Relaxed crystal structures

LaMgCu2 (P63/mmc), relaxed in r2SCAN:
{"group": "P6_3/mmc", "cell": {"a": 4.546, "c": 9.312}, "sites": [["La", "2c", "1/3", "2/3", 0.25], ["Mg", "2a", 0, 0, 0], ["Cu", "4f", "1/3", "2/3", 0.5598]]}

LuCu2Ga (P63/mmc), relaxed in r2SCAN:
{"group": "P6_3/mmc", "cell": {"a": 4.223, "c": 8.4}, "sites": [["Lu", "2c", "1/3", "2/3", 0.25], ["Cu", "4f", "1/3", "2/3", 0.5825], ["Ga", "2a", 0, 0, 0]]}

Cu2ZrSn (P63/mmc), relaxed in r2SCAN:
{"group": "P6_3/mmc", "cell": {"a": 4.294, "c": 8.437}, "sites": [["Cu", "4f", "1/3", "2/3", 0.603], ["Zr", "2c", "1/3", "2/3", 0.25], ["Sn", "2a", 0, 0, 0]]}

LiCu2Sn (P63/mmc), relaxed in r2SCAN:
{"group": "P6_3/mmc", "cell": {"a": 4.283, "c": 7.566}, "sites": [["Li", "2a", 0, 0, 0], ["Cu", "4f", "1/3", "2/3", 0.5899], ["Sn", "2c", "1/3", "2/3", 0.25]]}

LiCu2Sn (P63/mmc), relaxed in PBEsol:
{"group": "P6_3/mmc", "cell": {"a": 4.245, "c": 7.545}, "sites": [["Li", "2a", 0, 0, 0], ["Cu", "4f", "1/3", "2/3", 0.5893], ["Sn", "2c", "1/3", "2/3", 0.25]]}

Cu2AgSn (P63/mmc), relaxed in r2SCAN:
{"group": "P6_3/mmc", "cell": {"a": 4.383, "c": 7.783}, "sites": [["Ag", "2a", 0, 0, 0], ["Cu", "4f", "1/3", "2/3", 0.5924], ["Sn", "2c", "1/3", "2/3", 0.25]]}
